Relaxed surfaces of VPd6Hf (Fm-3m)

Miller indices refer to the conventional cell with roughly a = 7.8 Å. A slab's termination, or an adsorbate's site, needn't be the most stable one. Unless it was free, the lattice is the bulk crystal's, which may come from another functional.

A (111) slab (3 Hf, 18 Pd and 3 V atoms, net moment 5.6 μB), relaxed in r2SCAN with the first 8 atoms held:
24
Lattice="5.5659 0 0 -2.7829 4.8202 0 0 0 26.3613" pbc="T T F"
Pd 0 1.607 12.045
Hf 2.783 1.607 12.045
Pd -1.391 4.017 12.045
Pd 1.391 4.017 12.045
Pd 1.391 0.803 14.317
Pd 4.174 0.803 14.317
V 0 3.213 14.317
Pd 2.783 3.213 14.317
Pd 1.368 0.79 7.511
Pd 4.198 0.79 7.511
Pd 2.783 3.241 7.511
Hf 0 3.213 7.61
V 0 0 9.652
Pd -1.391 2.411 9.773
Pd 1.391 2.411 9.773
Pd 0 4.819 9.773
Pd -1.381 2.416 16.562
Pd 1.381 2.416 16.562
Pd 0 4.808 16.562
Hf 0 0 16.692
V 2.783 1.607 18.682
Pd 0 1.605 18.861
Pd -1.393 4.018 18.861
Pd 1.393 4.018 18.861

A (100) slab (3 Hf, 18 Pd and 3 V atoms, net moment 5.9 μB), relaxed in r2SCAN with the first 8 atoms held:
24
Lattice="5.5659 0 0 0 5.5659 0 0 0 24.8392" pbc="T T F"
Pd 1.391 1.391 11.436
Pd 4.174 1.391 11.436
Pd 1.391 4.174 11.436
Pd 4.174 4.174 11.436
Hf 0 0 13.404
Pd 2.783 0 13.404
Pd 0 2.783 13.404
V 2.783 2.783 13.404
Pd 1.373 1.373 7.563
Pd 4.193 1.373 7.563
Pd 1.373 4.193 7.563
Pd 4.193 4.193 7.563
V 0 0 9.335
Hf 2.783 2.783 9.384
Pd 2.783 0 9.47
Pd 0 2.783 9.47
Pd 1.4 1.4 15.397
Pd 4.166 1.4 15.397
Pd 1.4 4.166 15.397
Pd 4.166 4.166 15.397
Hf 2.783 2.783 17.245
V 0 0 17.267
Pd 2.783 0 17.362
Pd 0 2.783 17.362

A (110) slab (4 Hf, 24 Pd and 4 V atoms, net moment 7.9 μB), relaxed in r2SCAN:
32
Lattice="5.5659 0 0 0 7.8714 0 0 0 26.1318" pbc="T T F"
Pd 1.429 1.992 7.627
Pd 4.137 1.992 7.627
Pd 0 3.972 8.938
Pd 0 7.85 8.925
Hf 2.783 0.089 8.965
V 2.783 3.808 9.041
Pd 1.416 5.916 10.187
Pd 4.15 5.916 10.187
Pd 1.376 1.95 10.33
Pd 4.19 1.95 10.33
Hf 0 3.991 11.638
Pd 2.783 3.949 11.711
V 0 7.809 11.652
Pd 2.783 7.851 11.676
Pd 1.387 1.969 13.07
Pd 4.179 1.969 13.07
Pd 1.396 5.905 13.061
Pd 4.17 5.905 13.061
Pd 0 0.013 14.421
Hf 2.783 0.055 14.494
Pd 0 3.915 14.456
V 2.783 3.873 14.48
Pd 1.407 5.885 15.802
Pd 4.159 5.885 15.802
Pd 1.367 1.981 15.944
Pd 4.199 1.981 15.944
V 0 7.744 17.091
Pd 2.783 0.036 17.194
Pd 2.783 3.914 17.207
Hf 0 4.024 17.167
Pd 1.354 5.928 18.504
Pd 4.212 5.928 18.504

A (331) slab (6 Hf, 36 Pd and 6 V atoms, net moment 11.9 μB), relaxed in r2SCAN with the first 16 atoms held:
48
Lattice="5.5659 0 0 2.7829 12.1306 0 0 0 24.932" pbc="T T F"
Pd 2.783 3.831 11.112
Hf 5.566 3.831 11.112
Pd 4.174 9.896 11.112
Pd 6.957 9.896 11.112
V 0 0 12.015
Pd 2.783 0 12.015
Pd 1.391 6.065 12.015
Pd 4.174 6.065 12.015
Pd 1.391 2.235 12.917
Pd 4.174 2.235 12.917
Hf 2.783 8.3 12.917
Pd 5.566 8.3 12.917
V 2.783 4.469 13.82
Pd 5.566 4.469 13.82
Pd 4.174 10.534 13.82
Pd 6.957 10.534 13.82
Pd 1.425 1.004 7.605
Pd 4.141 1.004 7.605
Pd 5.566 7.042 7.572
Hf 2.783 7.07 7.706
Pd 4.188 9.249 8.386
Pd 6.944 9.249 8.386
Pd 5.566 3.22 8.458
V 2.783 3.082 8.558
Pd 1.412 5.395 9.214
Pd 4.154 5.395 9.214
Pd 2.783 11.474 9.316
Hf 5.566 11.514 9.281
V 5.566 7.691 10.097
Pd 2.783 7.648 10.206
Pd 1.375 1.569 10.252
Pd 4.191 1.569 10.252
Pd 5.566 0.63 14.66
Pd 4.165 6.697 14.703
Pd 6.966 6.697 14.703
Hf 2.783 0.609 14.816
V 5.566 8.882 15.629
Pd 2.783 8.955 15.595
Pd 1.38 2.927 15.683
Pd 4.185 2.927 15.683
Hf 5.566 5.19 16.448
Pd 2.783 5.096 16.505
Pd 4.18 11.149 16.531
Pd 6.951 11.149 16.531
V 5.566 1.193 17.153
Pd 4.214 7.352 17.327
Pd 6.918 7.352 17.327
Pd 2.783 1.281 17.363
